Relaxed surfaces of Zn3CdMgO5 (Pna21)

Miller indices refer to the conventional cell with roughly a = 5.7 Å, b = 16.7 Å, c = 5.3 Å. A slab's termination, or an adsorbate's site, needn't be the most stable one. Unless it was free, the lattice is the bulk crystal's, which may come from another functional.

A (100) slab with OH added as an adsorbate (8 Cd, 1 H, 8 Mg, 41 O and 24 Zn atoms, net moment 1 μB), relaxed in r2SCAN with the first 50 atoms held:
82
Lattice="5.2954 0 0 0 16.6679 0 0 0 24.0328" pbc="T T F"
O 1.95 6.87 5.92
O 1.975 3.159 6.029
O 1.954 10.022 6.135
O 2.172 13.341 6.142
Cd 0.077 13.391 6.106
O 1.958 16.609 6.051
Mg 0.125 3.282 6.301
Zn 0.178 6.714 6.416
Zn 0.141 9.874 6.372
Zn 0.166 0.08 6.465
Cd 2.647 5.04 6.743
Zn 2.632 1.556 6.837
O 4.589 11.516 6.798
Zn 2.612 8.397 6.879
Mg 2.649 11.636 6.894
Zn 2.6 15.029 6.936
O 4.606 1.699 7.027
O 4.851 4.99 7
O 4.58 15.164 7.043
O 4.588 8.286 7.051
O 1.93 1.47 8.759
O 1.952 8.375 8.836
O 1.96 5.172 8.901
Cd 0 11.616 8.914
O 2.207 11.668 8.874
O 1.955 14.989 8.886
Zn 5.291 15.106 8.923
Zn 5.271 1.639 8.956
Mg 0.011 5.04 8.958
Zn 5.285 8.266 8.981
Cd 2.624 3.282 9.717
O 4.596 13.49 9.727
O 4.843 3.344 9.833
O 4.61 6.642 9.848
Zn 2.631 6.778 9.764
Zn 2.607 9.97 9.79
Mg 2.644 13.374 9.76
Zn 2.604 16.609 9.779
O 4.594 0.038 9.861
O 4.584 9.82 9.911
O 1.936 6.848 11.622
Zn 5.254 6.698 11.743
O 1.962 10.026 11.685
O 2.195 13.324 11.7
O 1.946 16.63 11.672
Zn 5.252 0.059 11.753
O 1.949 3.178 11.806
Mg 5.292 3.294 11.773
Zn 5.278 9.89 11.768
Cd 5.272 13.386 11.816
O 4.591 1.682 12.641
Cd 2.646 5.052 12.618
Zn 2.631 8.408 12.563
O 4.594 11.493 12.634
Mg 2.636 11.66 12.649
Zn 2.6 15.024 12.57
Zn 2.62 1.524 12.677
O 4.854 4.999 12.656
O 4.596 8.29 12.695
O 4.545 15.206 12.713
O 1.823 14.921 14.319
O 1.928 8.385 14.496
O 1.917 1.369 14.577
Zn 5.221 1.588 14.572
Mg 5.291 5.012 14.632
O 2.167 11.741 14.63
Zn 5.196 15.059 14.596
O 1.942 5.121 14.746
Zn 5.24 8.269 14.652
Cd 5.251 11.623 14.797
Zn 2.766 9.998 15.148
Zn 2.772 6.785 15.154
O 4.495 0.004 15.311
O 4.806 3.283 15.345
Cd 2.695 3.207 15.375
O 4.59 6.631 15.382
O 4.534 13.501 15.408
Zn 2.595 16.389 15.417
Mg 2.61 13.54 15.499
O 4.552 9.782 15.604
O 2.391 15.046 16.847
H 3.055 15.142 17.535

A (100) slab with OH added as an adsorbate (8 Cd, 1 H, 8 Mg, 41 O and 24 Zn atoms, net moment 1 μB), relaxed in r2SCAN with the first 50 atoms held:
82
Lattice="5.2954 0 0 0 16.6679 0 0 0 24.0328" pbc="T T F"
O 1.95 6.87 5.92
O 1.975 3.159 6.029
O 1.954 10.022 6.135
O 2.172 13.341 6.142
Cd 0.077 13.391 6.106
O 1.958 16.609 6.051
Mg 0.125 3.282 6.301
Zn 0.178 6.714 6.416
Zn 0.141 9.874 6.372
Zn 0.166 0.08 6.465
Cd 2.647 5.04 6.743
Zn 2.632 1.556 6.837
O 4.589 11.516 6.798
Zn 2.612 8.397 6.879
Mg 2.649 11.636 6.894
Zn 2.6 15.029 6.936
O 4.606 1.699 7.027
O 4.851 4.99 7
O 4.58 15.164 7.043
O 4.588 8.286 7.051
O 1.93 1.47 8.759
O 1.952 8.375 8.836
O 1.96 5.172 8.901
Cd 0 11.616 8.914
O 2.207 11.668 8.874
O 1.955 14.989 8.886
Zn 5.291 15.106 8.923
Zn 5.271 1.639 8.956
Mg 0.011 5.04 8.958
Zn 5.285 8.266 8.981
Cd 2.624 3.282 9.717
O 4.596 13.49 9.727
O 4.843 3.344 9.833
O 4.61 6.642 9.848
Zn 2.631 6.778 9.764
Zn 2.607 9.97 9.79
Mg 2.644 13.374 9.76
Zn 2.604 16.609 9.779
O 4.594 0.038 9.861
O 4.584 9.82 9.911
O 1.936 6.848 11.622
Zn 5.254 6.698 11.743
O 1.962 10.026 11.685
O 2.195 13.324 11.7
O 1.946 16.63 11.672
Zn 5.252 0.059 11.753
O 1.949 3.178 11.806
Mg 5.292 3.294 11.773
Zn 5.278 9.89 11.768
Cd 5.272 13.386 11.816
Zn 2.632 1.559 12.599
O 4.571 1.676 12.589
Zn 2.627 8.393 12.565
O 4.603 11.495 12.632
Mg 2.653 11.632 12.586
Cd 2.612 5.025 12.718
O 4.835 4.999 12.657
O 4.592 8.296 12.691
Zn 2.595 15.062 12.666
O 4.569 15.197 12.758
O 1.798 1.51 14.306
Zn 5.156 1.663 14.516
O 1.915 8.341 14.499
Zn 5.221 8.249 14.646
O 2.186 11.692 14.552
O 1.934 15.066 14.59
Mg 5.223 4.976 14.653
Zn 5.236 15.146 14.668
O 1.882 5.031 14.838
Cd 5.266 11.64 14.796
Zn 2.78 9.938 15.109
Zn 2.706 6.702 15.184
Mg 2.73 13.435 15.243
O 4.473 0.081 15.344
O 4.618 3.283 15.335
O 4.539 6.63 15.367
Zn 2.565 0.102 15.46
O 4.596 13.533 15.473
O 4.565 9.795 15.582
Cd 2.515 3.101 15.759
O 2.109 1.257 16.988
H 1.164 1.205 17.178

A (100) slab with OH added as an adsorbate (8 Cd, 1 H, 8 Mg, 41 O and 24 Zn atoms, net moment 1 μB), relaxed in r2SCAN with the first 50 atoms held:
82
Lattice="5.2954 0 0 0 16.6679 0 0 0 24.0328" pbc="T T F"
O 1.95 6.87 5.92
O 1.975 3.159 6.029
O 1.954 10.022 6.135
O 2.172 13.341 6.142
Cd 0.077 13.391 6.106
O 1.958 16.609 6.051
Mg 0.125 3.282 6.301
Zn 0.178 6.714 6.416
Zn 0.141 9.874 6.372
Zn 0.166 0.08 6.465
Cd 2.647 5.04 6.743
Zn 2.632 1.556 6.837
O 4.589 11.516 6.798
Zn 2.612 8.397 6.879
Mg 2.649 11.636 6.894
Zn 2.6 15.029 6.936
O 4.606 1.699 7.027
O 4.851 4.99 7
O 4.58 15.164 7.043
O 4.588 8.286 7.051
O 1.93 1.47 8.759
O 1.952 8.375 8.836
O 1.96 5.172 8.901
Cd 0 11.616 8.914
O 2.207 11.668 8.874
O 1.955 14.989 8.886
Zn 5.291 15.106 8.923
Zn 5.271 1.639 8.956
Mg 0.011 5.04 8.958
Zn 5.285 8.266 8.981
Cd 2.624 3.282 9.717
O 4.596 13.49 9.727
O 4.843 3.344 9.833
O 4.61 6.642 9.848
Zn 2.631 6.778 9.764
Zn 2.607 9.97 9.79
Mg 2.644 13.374 9.76
Zn 2.604 16.609 9.779
O 4.594 0.038 9.861
O 4.584 9.82 9.911
O 1.936 6.848 11.622
Zn 5.254 6.698 11.743
O 1.962 10.026 11.685
O 2.195 13.324 11.7
O 1.946 16.63 11.672
Zn 5.252 0.059 11.753
O 1.949 3.178 11.806
Mg 5.292 3.294 11.773
Zn 5.278 9.89 11.768
Cd 5.272 13.386 11.816
Zn 2.637 1.56 12.614
Cd 2.643 5.057 12.625
Zn 2.627 8.407 12.559
Mg 2.675 11.633 12.58
Zn 2.602 15.008 12.598
O 4.599 1.676 12.651
O 4.85 4.996 12.659
O 4.591 8.289 12.689
O 4.632 11.503 12.666
O 4.561 15.205 12.763
O 1.915 1.493 14.495
O 1.91 8.364 14.477
O 2.16 11.651 14.464
O 1.91 14.959 14.503
Zn 5.232 1.648 14.599
Mg 5.284 5.037 14.64
Zn 5.259 15.167 14.635
O 1.93 5.145 14.741
Zn 5.23 8.288 14.652
Cd 5.269 11.664 14.894
Zn 2.765 9.968 15.099
Zn 2.777 16.563 15.074
Zn 2.77 6.798 15.167
Cd 2.707 3.272 15.431
O 4.804 3.328 15.396
O 4.585 6.65 15.392
O 4.378 13.632 15.386
O 4.57 0.068 15.484
Mg 2.452 13.313 15.468
O 4.536 9.799 15.601
O 1.052 12.843 16.731
H 0.455 13.396 17.237

A (100) slab with OH added as an adsorbate (8 Cd, 1 H, 8 Mg, 41 O and 24 Zn atoms, net moment 1 μB), relaxed in HSE06+D4 with the first 50 atoms held:
82
Lattice="5.2954 0 0 0 16.6679 0 0 0 24.0328" pbc="T T F"
O 1.95 6.87 5.92
O 1.975 3.159 6.029
O 1.954 10.022 6.135
O 2.172 13.341 6.142
Cd 0.077 13.391 6.106
O 1.958 16.609 6.051
Mg 0.125 3.282 6.301
Zn 0.178 6.714 6.416
Zn 0.141 9.874 6.372
Zn 0.166 0.08 6.465
Cd 2.647 5.04 6.743
Zn 2.632 1.556 6.837
O 4.589 11.516 6.798
Zn 2.612 8.397 6.879
Mg 2.649 11.636 6.894
Zn 2.6 15.029 6.936
O 4.606 1.699 7.027
O 4.851 4.99 7
O 4.58 15.164 7.043
O 4.588 8.286 7.051
O 1.93 1.47 8.759
O 1.952 8.375 8.836
O 1.96 5.172 8.901
Cd 0 11.616 8.914
O 2.207 11.668 8.874
O 1.955 14.989 8.886
Zn 5.291 15.106 8.923
Zn 5.271 1.639 8.956
Mg 0.011 5.04 8.958
Zn 5.285 8.266 8.981
Cd 2.624 3.282 9.717
O 4.596 13.49 9.727
O 4.843 3.344 9.833
O 4.61 6.642 9.848
Zn 2.631 6.778 9.764
Zn 2.607 9.97 9.79
Mg 2.644 13.374 9.76
Zn 2.604 16.609 9.779
O 4.594 0.038 9.861
O 4.584 9.82 9.911
O 1.936 6.848 11.622
Zn 5.254 6.698 11.743
O 1.962 10.026 11.685
O 2.195 13.324 11.7
O 1.946 16.63 11.672
Zn 5.252 0.059 11.753
O 1.949 3.178 11.806
Mg 5.292 3.294 11.773
Zn 5.278 9.89 11.768
Cd 5.272 13.386 11.816
Zn 2.611 15.016 12.547
O 4.594 1.685 12.64
O 4.841 4.983 12.647
Cd 2.648 5.06 12.586
Zn 2.63 8.414 12.558
O 4.592 11.507 12.613
Mg 2.641 11.661 12.639
Zn 2.616 1.528 12.652
O 4.592 8.284 12.679
O 4.556 15.217 12.724
O 1.868 14.904 14.308
Zn 5.289 1.695 14.495
O 1.931 8.386 14.484
Zn 5.25 14.911 14.55
O 1.951 1.406 14.587
Mg 5.294 5.019 14.614
Zn 5.238 8.269 14.638
O 2.16 11.747 14.611
O 1.942 5.12 14.703
Cd 5.251 11.623 14.785
Zn 2.768 6.792 15.142
Zn 2.756 10.009 15.142
O 4.507 0.004 15.163
Cd 2.715 3.258 15.376
O 4.809 3.303 15.367
O 4.586 6.619 15.354
Zn 2.512 16.39 15.408
Mg 2.637 13.533 15.505
O 4.536 13.466 15.467
O 4.546 9.786 15.57
O 2.363 15.086 16.849
H 2.98 15.167 17.576

A (100) slab (8 Cd, 8 Mg, 40 O and 24 Zn atoms), relaxed in HSE06+D4 with the first 50 atoms held:
80
Lattice="5.2954 0 0 0 16.6679 0 0 0 24.0328" pbc="T T F"
O 1.95 6.87 5.92
O 1.975 3.159 6.029
O 1.954 10.022 6.135
O 2.172 13.341 6.142
Cd 0.077 13.391 6.106
O 1.958 16.609 6.051
Mg 0.125 3.282 6.301
Zn 0.178 6.714 6.416
Zn 0.141 9.874 6.372
Zn 0.166 0.08 6.465
Cd 2.647 5.04 6.743
Zn 2.632 1.556 6.837
O 4.589 11.516 6.798
Zn 2.612 8.397 6.879
Mg 2.649 11.636 6.894
Zn 2.6 15.029 6.936
O 4.606 1.699 7.027
O 4.851 4.99 7
O 4.58 15.164 7.043
O 4.588 8.286 7.051
O 1.93 1.47 8.759
O 1.952 8.375 8.836
O 1.96 5.172 8.901
Cd 0 11.616 8.914
O 2.207 11.668 8.874
O 1.955 14.989 8.886
Zn 5.291 15.106 8.923
Zn 5.271 1.639 8.956
Mg 0.011 5.04 8.958
Zn 5.285 8.266 8.981
Cd 2.624 3.282 9.717
O 4.596 13.49 9.727
O 4.843 3.344 9.833
O 4.61 6.642 9.848
Zn 2.631 6.778 9.764
Zn 2.607 9.97 9.79
Mg 2.644 13.374 9.76
Zn 2.604 16.609 9.779
O 4.594 0.038 9.861
O 4.584 9.82 9.911
O 1.936 6.848 11.622
Zn 5.254 6.698 11.743
O 1.962 10.026 11.685
O 2.195 13.324 11.7
O 1.946 16.63 11.672
Zn 5.252 0.059 11.753
O 1.949 3.178 11.806
Mg 5.292 3.294 11.773
Zn 5.278 9.89 11.768
Cd 5.272 13.386 11.816
Zn 2.638 8.401 12.542
Zn 2.648 1.561 12.595
O 4.606 1.681 12.631
O 4.842 4.996 12.635
Cd 2.653 5.05 12.581
O 4.605 11.504 12.609
Mg 2.664 11.627 12.551
Zn 2.628 15.03 12.56
O 4.599 8.294 12.682
O 4.581 15.19 12.751
O 1.947 1.512 14.481
O 1.951 8.377 14.471
O 2.198 11.673 14.499
O 1.968 14.973 14.493
Zn 5.261 1.639 14.583
Mg 0.005 5.032 14.601
Zn 5.265 8.269 14.637
O 1.943 5.143 14.687
Zn 5.286 15.111 14.675
Cd 0.01 11.625 14.756
Zn 2.787 6.779 15.141
Zn 2.824 9.956 15.097
Zn 2.811 16.592 15.067
Mg 2.778 13.379 15.17
O 4.816 3.335 15.346
Cd 2.736 3.288 15.383
O 4.604 6.638 15.357
O 4.62 13.495 15.442
O 4.61 0.057 15.45
O 4.602 9.809 15.569

A (100) slab with OH added as an adsorbate (8 Cd, 1 H, 8 Mg, 41 O and 24 Zn atoms, net moment 1 μB), relaxed in HSE06+D4 with the first 50 atoms held:
82
Lattice="5.2954 0 0 0 16.6679 0 0 0 24.0328" pbc="T T F"
O 1.95 6.87 5.92
O 1.975 3.159 6.029
O 1.954 10.022 6.135
O 2.172 13.341 6.142
Cd 0.077 13.391 6.106
O 1.958 16.609 6.051
Mg 0.125 3.282 6.301
Zn 0.178 6.714 6.416
Zn 0.141 9.874 6.372
Zn 0.166 0.08 6.465
Cd 2.647 5.04 6.743
Zn 2.632 1.556 6.837
O 4.589 11.516 6.798
Zn 2.612 8.397 6.879
Mg 2.649 11.636 6.894
Zn 2.6 15.029 6.936
O 4.606 1.699 7.027
O 4.851 4.99 7
O 4.58 15.164 7.043
O 4.588 8.286 7.051
O 1.93 1.47 8.759
O 1.952 8.375 8.836
O 1.96 5.172 8.901
Cd 0 11.616 8.914
O 2.207 11.668 8.874
O 1.955 14.989 8.886
Zn 5.291 15.106 8.923
Zn 5.271 1.639 8.956
Mg 0.011 5.04 8.958
Zn 5.285 8.266 8.981
Cd 2.624 3.282 9.717
O 4.596 13.49 9.727
O 4.843 3.344 9.833
O 4.61 6.642 9.848
Zn 2.631 6.778 9.764
Zn 2.607 9.97 9.79
Mg 2.644 13.374 9.76
Zn 2.604 16.609 9.779
O 4.594 0.038 9.861
O 4.584 9.82 9.911
O 1.936 6.848 11.622
Zn 5.254 6.698 11.743
O 1.962 10.026 11.685
O 2.195 13.324 11.7
O 1.946 16.63 11.672
Zn 5.252 0.059 11.753
O 1.949 3.178 11.806
Mg 5.292 3.294 11.773
Zn 5.278 9.89 11.768
Cd 5.272 13.386 11.816
Zn 2.629 8.404 12.548
Zn 2.642 1.561 12.599
O 4.603 1.679 12.638
O 4.836 4.992 12.637
Cd 2.644 5.054 12.589
O 4.618 11.511 12.634
Mg 2.67 11.635 12.565
Zn 2.617 15.011 12.577
O 4.59 8.293 12.679
O 4.575 15.193 12.751
O 1.935 1.499 14.487
O 1.916 8.365 14.467
O 2.165 11.662 14.461
O 1.949 14.962 14.488
Zn 5.249 1.651 14.585
Mg 5.284 5.032 14.606
Zn 5.232 8.272 14.637
Zn 0.005 15.182 14.609
O 1.925 5.138 14.692
Cd 5.277 11.613 14.805
Zn 2.76 6.782 15.149
Zn 2.762 9.963 15.095
Zn 2.798 16.575 15.07
O 4.414 13.582 15.34
Cd 2.715 3.287 15.387
O 4.797 3.335 15.36
O 4.578 6.634 15.357
Mg 2.449 13.324 15.444
O 4.595 0.062 15.468
O 4.541 9.8 15.573
O 0.971 12.983 16.661
H 0.488 13.519 17.288
